Relaxed structures: amorphous Ti75Pb15Bi10 oxide

A learned potential made each cell by melting and quenching, and DFT then relaxed it at 0 K.

A cell of the glass, with its volume free (Bi4O65Pb5Ti27), relaxed in r2SCAN+rVV10:
101
Lattice="10.9557 0 0 0 10.9557 0 0 0 10.9557" pbc="T T T"
O 9.769 1.235 0.015
O 5.618 5.199 0.243
O 7.899 7.137 0.361
Ti 9.013 10.65 0.462
O 9.928 8.977 0.618
O 5.11 7.985 0.655
O 3.836 10.536 0.656
O 9.714 3.882 0.863
O 0.502 6.87 0.928
O 1.972 1.26 1.038
Ti 0.371 5.097 1.099
O 2.235 8.849 1.071
Ti 6.453 3.739 1.335
Ti 6.392 6.761 1.289
O 1.914 4.296 1.44
O 4.884 2.905 1.627
O 5.907 0.323 2.013
Ti 2.138 10.631 1.961
O 7.329 5.194 2.219
O 8.636 10.939 2.278
Bi 2.924 2.801 2.615
O 0.372 10.332 2.585
O 7.603 2.675 2.67
Ti 9.38 3.445 2.695
O 10.439 2.064 2.818
O 10.424 5.111 2.841
O 5.117 6.224 2.833
O 7.108 7.775 2.761
Pb 9.631 8.082 2.926
Pb 5.001 9.161 3.231
Ti 7.065 0.764 3.255
O 2.916 0.056 3.491
Ti 10.26 0.374 3.658
Ti 6.964 6.24 3.953
O 3.477 4.416 4.118
O 3.107 7.579 4.173
O 6.771 10.223 4.335
Ti 4.208 6.142 4.428
O 6.031 1.853 4.574
O 9.13 3.759 4.579
O 8.662 6.435 4.589
O 9.518 9.723 4.691
O 8.545 1.107 4.756
O 6.436 4.592 4.836
Ti 10.309 5.483 4.789
O 0.45 6.953 4.77
O 0.781 4.1 4.923
O 0.431 0.888 5.007
Ti 7.393 3.098 4.983
O 5.755 7.039 5.162
O 2.782 2.247 5.507
Ti 1.926 7.708 5.596
Ti 8.153 10.441 5.599
Ti 2.068 0.386 5.746
Ti 2.36 4.107 5.674
O 1.59 9.462 5.698
O 3.153 5.828 6.156
O 3.993 10.934 6.394
Pb 4.842 2.081 6.519
Pb 10.388 2.712 6.607
O 10.115 5.179 6.653
O 7.607 2.913 6.79
O 9.598 7.972 7.027
O 3.698 8.26 6.974
O 6.592 9.843 6.953
O 8.868 10.9 7.303
O 1.521 0.589 7.449
Pb 6.888 6.469 7.444
O 1.314 7.085 7.4
Ti 4.776 9.65 7.38
O 1.719 3.888 7.492
Ti 10.357 6.615 7.802
Bi 10.836 9.759 7.893
Ti 3.024 6.985 8.249
O 6.664 1.117 8.632
O 6.062 4.169 8.573
O 4.873 6.478 8.638
Ti 7.553 10.273 8.648
Ti 7.316 2.822 8.658
O 9.122 3.095 8.918
O 7.272 8.402 8.939
O 8.883 6.243 8.967
O 4.642 9.876 9.188
Ti 1.912 3.943 9.256
O 10.785 7.785 9.4
O 9.201 9.833 9.448
O 2.83 5.555 9.485
O 0.876 2.296 9.564
O 3.634 3.24 9.646
Ti 4.699 4.866 9.636
O 2.566 8.123 9.62
Bi 2.311 0.756 9.754
Ti 8.771 7.824 9.908
O 0.867 10.21 10.007
O 0.357 4.628 10.129
Ti 10.212 2.894 10.32
O 7.286 10.623 10.675
O 7.004 2.835 10.799
Ti 3.825 8.912 10.796
Bi 5.543 0.983 10.945
Ti 0.716 8.444 10.928

A cell of the glass, with its volume free (Bi4O65Pb5Ti27), relaxed in r2SCAN+rVV10:
101
Lattice="10.9261 0 0 0 10.9261 0 0 0 10.9261" pbc="T T T"
Pb 0.749 4.512 0.012
O 9.918 2.919 0.236
Ti 8.191 3.847 0.231
O 7.815 8.597 0.313
O 4.144 0.703 0.535
O 9.329 0.31 0.617
O 1.222 0.933 0.58
O 5.647 6.186 0.62
Ti 4.485 4.595 0.665
O 5.56 3.183 0.761
O 2.154 9.296 0.774
Ti 9.778 7.05 0.913
O 5.504 9.189 0.87
Ti 0.503 10.023 0.878
Ti 7.751 10.448 1.099
Ti 2.656 1.833 1.446
Ti 6.42 7.638 1.376
Ti 10.673 1.833 1.588
O 0.202 6.1 1.569
Ti 3.876 9.735 1.613
O 6.608 0.864 1.657
O 10.337 8.694 1.743
O 1.182 3.003 1.804
O 8.146 6.661 1.852
O 7.859 3.822 2.003
O 3.581 4.902 2.204
O 2.678 0.128 2.516
O 10.837 0.076 2.526
O 3.704 8.107 2.471
O 8.024 10.135 2.887
O 9.984 2.453 3.172
O 6.338 7.712 3.203
O 4.954 10.259 3.168
O 3.241 2.356 3.259
Pb 1.635 6.92 3.295
Ti 9.956 9.698 3.56
Ti 6.533 0.391 3.686
Ti 8.605 3.399 3.667
Ti 8.074 6.524 3.718
Ti 3.298 4.139 3.924
O 9.254 5.161 3.946
Ti 3.479 0.458 4.139
Ti 4.683 8.194 4.087
O 9.08 7.953 4.181
O 7.593 1.841 4.266
O 0.657 9.191 4.325
O 1.728 4.763 4.37
O 4.031 6.515 4.445
O 5.035 1.246 4.737
O 3.415 9.426 4.814
O 6.816 5.65 4.869
O 9.478 10.676 5.053
O 6.755 10.398 5.276
O 4.422 4.167 5.42
O 2.142 0.475 5.507
O 9.142 3.162 5.65
Ti 1.749 9.36 5.749
Ti 5.238 5.781 5.768
Ti 8.848 1.315 5.86
O 5.621 7.898 5.857
O 1.64 7.512 6.021
Bi 10.903 4.633 6.12
Pb 8.142 8.771 6.234
O 1.155 2.885 6.304
Bi 5.576 0.501 6.881
Ti 1.084 1.234 6.901
O 7.638 1.137 7.245
O 10.177 1.267 7.177
O 3.855 6.678 7.337
O 3.64 9.577 7.349
O 0.751 9.963 7.255
O 5.988 5.541 7.542
Ti 4.839 8.297 7.514
Ti 2.059 6.768 7.626
O 10.236 7.349 7.634
Pb 7.426 3.707 7.672
O 6.317 9.591 7.815
O 1.391 5.137 7.907
O 9.417 4.747 7.976
O 2.027 1.445 8.458
Ti 10.914 8.785 8.631
Bi 3.37 3.222 8.736
O 8.875 9.551 8.711
Ti 9.322 6.319 8.935
O 7.71 7.156 8.882
O 1.691 8.025 8.906
O 5.049 1.865 9.114
Ti 5.863 6.019 9.328
O 5.415 7.898 9.325
Bi 9.054 0.801 9.35
Ti 7.198 8.996 9.408
Pb 2.738 10.373 9.474
O 7.053 4.747 9.839
O 4.244 5.138 9.759
O 0.228 10.138 9.956
O 10.293 7.564 10.116
O 6.979 10.819 10.142
O 7.574 2.334 10.248
O 9.314 5.408 10.695
Ti 5.791 1.528 10.842
O 3.064 3.184 10.914

A cell of the glass, with its volume free (Bi4O66Pb6Ti27), relaxed in r2SCAN+rVV10:
103
Lattice="10.9388 0 0 0 10.9388 0 0 0 10.9388" pbc="T T T"
Ti 2.227 6.191 0.093
Ti 2.056 2.867 0.235
O 10.04 0.206 0.326
Ti 9.842 2.066 0.392
O 4.139 9.433 0.407
Ti 6.087 9.548 0.459
O 7.594 5.259 0.613
O 8.007 9.017 0.616
O 10.377 4.038 0.7
Ti 8.116 7.054 0.914
O 2.503 4.339 1.004
O 3.804 6.67 1.001
O 6.215 0.341 1.081
O 0.76 1.839 1.245
Ti 0.774 10.795 1.231
O 9.808 6.845 1.424
Ti 7.817 3.595 1.54
O 1.145 6.239 1.756
O 6.141 3.179 1.948
Ti 4.009 8.135 2.044
O 10.702 9.414 1.997
O 8.903 2.044 2.091
O 5.822 8.7 2.191
Bi 4.876 1.463 2.294
Ti 10.578 5.027 2.257
Ti 0.332 7.793 2.539
O 2.227 8.499 2.486
O 1.886 0.116 2.719
Bi 8.086 10.79 2.831
O 8.724 4.668 2.902
O 7.605 7.15 2.877
O 4.461 7.172 3.582
O 0.304 4.027 3.66
O 10.396 6.483 3.682
O 4.115 9.94 3.742
O 6.283 0.861 3.837
Bi 0.472 1.672 3.883
Ti 6.16 7.859 3.972
Ti 2.358 9.75 4.019
Pb 3.096 5.151 4.194
Ti 8.476 6.137 4.244
O 0.699 8.535 4.361
O 7.07 9.453 4.407
O 9.16 0.585 4.534
O 2.426 2.568 4.541
O 6.741 6.247 4.983
O 1.357 0.054 5.214
O 4.834 3.505 5.165
Pb 7.834 2.209 5.346
O 9.032 7.614 5.269
Ti 5.532 10.518 5.338
Ti 10.871 7.351 5.494
Ti 10.867 4.357 5.64
O 9.193 4.913 5.624
O 1.057 5.832 5.592
O 10.753 2.487 5.781
O 4.053 0.608 5.906
Ti 3.519 2.468 5.941
O 5.298 8.702 5.903
O 2.704 9.092 5.965
O 4.231 6.217 6.079
Pb 8.742 9.739 6.369
O 6.748 0.336 6.507
Bi 5.877 4.941 6.543
Ti 3.747 7.838 6.79
O 2.875 4.126 6.896
Ti 2.045 10.804 6.876
O 10.724 7.845 7.249
O 2.338 1.645 7.396
O 0.156 0.372 7.518
O 8.797 2.313 7.601
O 0.212 4.142 7.606
Ti 10.553 2.253 7.692
O 2.214 6.876 7.694
O 4.869 2.691 8.138
O 7.701 8.318 8.083
Ti 2.007 4.958 8.187
O 5.888 6.095 8.445
O 1.669 9.568 8.35
O 4.286 8.436 8.505
Pb 7 1.163 8.844
Ti 0.853 7.717 8.765
O 3.811 0.1 8.916
Ti 3.516 1.946 8.946
Ti 6.082 7.853 8.886
O 8.987 10.661 8.92
Ti 10.852 10.739 9.316
O 2.06 3.243 9.377
Pb 9.393 4.988 9.53
O 10.712 1.87 9.553
O 3.174 5.476 9.609
O 0.647 6.01 9.593
O 6.51 9.784 9.635
O 10.507 8.916 9.717
Ti 8.561 8.953 9.683
Ti 3.127 9.572 9.764
O 8.714 7.104 10.042
O 2.106 7.959 10.313
Pb 5.291 5.144 10.601
O 1.615 10.641 10.584
O 8.238 2.785 10.727
O 6.098 7.48 10.678
O 3.635 1.981 10.922

A cell of the glass, with its volume free (Bi2O63Pb6Ti27), relaxed in r2SCAN+rVV10:
98
Lattice="10.7656 0 0 0 10.7656 0 0 0 10.7656" pbc="T T T"
O 6.389 5.065 0.115
O 9.169 5.892 0.136
O 7.59 10.564 0.149
Pb 1.16 7.178 0.192
Pb 3.708 2.323 0.319
O 4.428 10.655 0.297
O 3.436 6.431 0.44
Ti 5.241 6.667 0.444
O 8.191 2.756 0.481
O 5.683 8.382 0.762
O 1.355 1.746 0.991
O 2.084 9.889 0.965
O 9.75 0.432 1.195
Ti 6.988 3.794 1.298
O 10.471 4.168 1.411
Ti 8.866 9.492 1.387
O 2.53 4.129 1.841
Ti 0.701 0.196 1.943
O 5.507 2.981 1.916
Ti 9.307 5.881 1.905
O 8.488 7.628 2.142
Ti 0.982 3.18 2.234
O 10.569 9.186 2.224
Ti 3.278 5.778 2.335
O 5.062 5.984 2.263
Bi 3.8 9.907 2.348
O 7.95 4.776 2.562
O 3.675 1.254 2.728
O 0.054 6.527 2.739
O 2.435 7.511 2.651
O 7.806 9.919 3.014
O 0.523 1.515 3.255
Ti 5.205 2.026 3.532
Ti 0.842 8.016 3.503
O 1.694 9.928 3.634
O 7.108 1.92 3.691
Ti 8.092 8.289 3.907
O 0.88 3.894 4.077
O 3.115 5.478 4.196
O 5.382 0.216 4.426
O 6.894 7.06 4.385
O 9.832 8.282 4.633
Ti 7.155 0.404 4.703
O 4.807 3.286 4.762
Pb 4.598 7.458 4.764
Pb 7.214 4.873 4.861
Bi 1.252 0.755 5.173
Ti 1.609 5.074 5.154
O 1.298 7.085 5.165
O 9.833 0.472 5.262
O 7.739 9.399 5.539
O 9.333 5.159 5.658
Ti 9.748 9.595 6.002
O 7.086 1.221 6.347
O 2.613 4.005 6.445
Ti 4.494 3.77 6.531
O 4.756 5.963 6.492
O 0.751 9.523 6.51
Pb 9.133 2.599 6.71
O 3.094 8.283 6.676
O 5.552 8.495 6.857
O 0.813 5.499 6.983
Ti 1.437 7.556 7.031
Pb 4.146 10.455 6.96
O 0.523 1.838 7.227
O 4.599 2.114 7.19
O 7.935 6.874 7.203
Ti 9.547 5.907 7.252
O 6.403 3.925 7.392
Ti 7.324 8.525 7.416
O 8.941 9.632 7.697
Ti 4.349 7.226 7.834
O 10.45 7.561 7.83
Ti 6.314 1.803 8.1
Ti 2.14 4.689 8.255
O 2.603 6.584 8.331
O 4.057 4.423 8.494
O 9.191 4.57 8.452
O 5.754 0.182 8.668
O 8.129 1.65 8.713
O 2.54 0.525 8.943
Ti 0.962 1.636 8.92
Ti 5.796 4.562 9.011
Ti 10.292 9.2 9.019
O 4.163 8.879 9.143
O 2.029 3.113 9.156
O 5.372 6.484 9.238
O 6.971 8.608 9.169
O 1.404 8.829 9.257
O 10.463 0.221 9.435
O 5.855 2.827 9.66
O 0.802 5.218 9.663
O 10.325 2.578 9.894
Ti 2.883 9.865 9.952
Ti 10.059 4.414 10.147
Ti 6.041 9.762 10.209
Ti 8.912 1.306 10.331
O 9.563 8.671 10.53

A cell of the glass, with its volume free (Bi4O65Pb5Ti27), relaxed in r2SCAN+rVV10:
101
Lattice="10.9551 0 0 0 10.9551 0 0 0 10.9551" pbc="T T T"
Ti 7.542 9.297 0.065
O 2.916 7.432 0.334
O 5.967 8.136 0.318
O 7.114 0.254 0.36
Ti 7.158 2.144 0.4
O 0.859 9.529 0.379
O 9.31 9.751 0.443
O 10.862 6.838 0.541
Ti 5.141 4.545 0.584
Bi 8.928 5.415 0.636
Bi 2.939 9.509 0.82
O 9.904 1.717 0.883
Bi 1.746 5.763 0.907
Ti 4.196 1.68 1.511
O 8.014 3.394 1.55
O 4.084 3.507 1.764
O 5.218 5.946 1.776
O 7.306 9.225 1.982
Ti 6.267 7.461 2.094
O 4.839 10.674 2.068
O 2.539 1.276 2.244
O 6.102 1.832 2.179
Pb 10.485 10.762 2.157
O 10.308 4.541 2.321
O 7.74 6.484 2.365
Ti 6.767 10.949 2.418
Ti 9.644 2.944 2.649
O 1.423 6.798 2.955
O 2.814 9.283 2.986
O 8.393 0.739 3.157
O 0.158 2.04 3.413
Pb 6.422 3.985 3.532
O 5.338 8.294 3.606
Pb 9.879 6.652 3.84
Ti 4.387 10.345 3.869
Ti 1.822 1.461 4.006
Ti 2.071 7.949 4.109
O 8.578 3.213 4.191
O 6.246 10.72 4.218
O 3.938 1.082 4.292
O 8.487 8.691 4.387
O 1.459 10.803 4.762
Ti 7.803 1.09 4.93
O 3.35 7.007 5.021
O 6.478 2.195 5.186
O 0.571 7.924 5.214
O 10.322 4.845 5.347
Ti 4.972 7.858 5.311
O 2.212 2.528 5.48
O 4.807 4.192 5.544
Pb 1.736 4.908 5.526
O 3.694 9.548 5.539
O 6.097 6.484 5.566
O 9.293 1.716 5.961
Ti 8.165 8.945 6.008
Bi 4.523 2.161 6.146
Ti 9.191 3.693 6.078
Ti 2.113 10.334 6.472
O 7.754 10.852 6.526
O 6.137 8.911 6.557
O 9.917 9.643 6.591
O 7.671 4.437 6.781
Ti 5.681 5.176 6.813
O 8.859 7.43 6.888
O 0.64 0.677 7.091
Ti 0.008 7.991 7.08
Ti 9.726 0.407 7.238
O 1.593 8.951 7.428
O 0.344 6.25 7.452
O 1.585 3.937 7.644
O 3.938 5.677 7.584
O 3.013 0.544 7.66
O 10.117 3.395 7.754
Ti 1.64 2.033 7.934
Ti 6.277 10.182 7.928
O 5.88 1.06 8.187
O 5.765 3.892 8.246
O 6.698 6.399 8.357
Ti 10.944 4.823 8.646
O 3.426 2.666 8.661
Ti 3.117 4.55 8.749
Ti 8.285 7.238 8.679
Ti 7.358 4.349 8.924
O 10.304 8.271 8.893
O 9.505 0.732 8.953
O 9.065 5.563 8.987
O 7.425 9.249 8.993
O 4.729 9.987 8.954
Ti 4.292 0.897 9.119
O 0.914 1.867 9.51
Pb 4.603 7.454 9.517
O 1.633 5.348 9.593
O 8.129 2.824 9.809
Ti 10.074 2.2 10.083
O 3.995 5.11 10.319
O 10.514 4 10.355
O 6.775 4.981 10.599
O 8.488 7.602 10.588
Ti 10.453 8.456 10.679
O 3.718 0.871 10.832
O 5.538 2.648 10.825

A cell of the glass, with its volume free (Bi4O65Pb5Ti27), relaxed in r2SCAN+rVV10:
101
Lattice="10.8755 0 0 0 10.8755 0 0 0 10.8755" pbc="T T T"
O 8.368 3.179 0.104
O 2.481 7.609 0.189
O 7.935 5.75 0.281
O 10.628 8.033 0.281
O 4.653 5.647 0.599
Ti 3.321 2.341 0.826
O 4.682 1.148 0.988
Ti 2.93 6.115 1.146
O 6.429 7.475 1.089
O 0.159 3.386 1.269
O 6.257 3.896 1.42
Bi 1.216 9.14 1.372
O 7.563 0.979 1.471
Bi 10.336 5.494 1.522
O 5.795 9.747 1.599
O 10.472 0.206 1.785
Ti 6.779 5.69 1.808
O 2.094 1.308 1.874
Ti 7.772 2.881 1.886
O 8.594 9.32 1.931
O 3.536 3.629 2.12
Ti 0.439 1.823 2.234
Ti 5.825 0.568 2.382
O 1.485 6.049 2.382
O 3.82 7.279 2.461
Ti 6.993 8.643 2.547
O 8.27 4.562 2.729
Ti 8.795 0.039 2.901
O 7.826 6.899 2.989
O 9.096 2.011 3.176
O 6.304 2.304 3.237
Ti 5.002 3.656 3.23
O 5.603 5.438 3.412
O 0.434 8.239 3.528
O 4.574 0.21 3.711
O 7.063 10.428 3.665
O 10.37 5.721 3.781
Ti 4.504 6.927 4.038
O 0.58 1.978 4.071
O 5.936 8.267 4.134
Ti 8.62 5.873 4.347
Ti 1.149 6.384 4.299
O 9.706 10.443 4.414
O 2.95 5.872 4.47
O 3.684 8.536 4.846
O 4.385 3.347 4.883
Ti 5.239 9.924 4.886
Ti 9.7 2.302 4.978
Ti 10.592 8.934 4.991
O 9.253 7.604 5.212
O 9.283 4.03 5.321
O 1.02 4.921 5.631
Bi 1.936 1.326 5.729
O 1.173 10.201 5.696
O 1.208 7.691 5.832
O 7.553 5.902 5.852
O 3.73 10.585 6.037
O 4.78 6.198 6.073
O 8.563 1.56 6.161
Ti 2.564 8.942 6.175
Bi 3.242 4.603 6.272
O 0.065 2.305 6.547
O 6.159 10.529 6.451
Pb 6.959 3.447 6.589
Ti 10.609 4.457 6.894
Ti 8.373 7.16 6.986
O 10.003 6.089 7.207
O 6.478 7.986 7.308
O 8.766 8.992 7.347
Ti 4.592 0.465 7.572
O 5.239 2.084 7.647
Ti 4.848 7.114 7.656
O 3.451 8.317 7.697
Ti 9.605 1.466 7.888
Ti 7.232 9.8 7.893
O 2.668 0.823 8.001
O 10.779 0.087 8.058
O 8.965 3.529 8.057
O 1.055 4.206 8.235
O 3.928 5.504 8.374
O 8.086 0.527 8.529
O 8.152 6.397 8.775
O 5.42 10.463 8.929
Ti 1.262 0.762 9.221
O 6.548 4.298 9.155
Pb 0.893 6.921 9.342
O 10.637 2.077 9.433
O 5.514 7.005 9.5
Ti 8.452 4.475 9.646
Ti 4.883 4.85 9.817
O 7.474 8.992 9.77
Pb 6.299 1.826 9.927
Ti 0.818 3.682 9.982
O 10.243 5.012 10.068
Ti 7.201 7.243 10.134
O 2.012 2.233 10.306
O 4.306 3.213 10.256
O 1.446 10.282 10.343
Pb 9.36 10.119 10.573
Pb 4.53 9.063 10.692
O 1.928 5.033 10.764
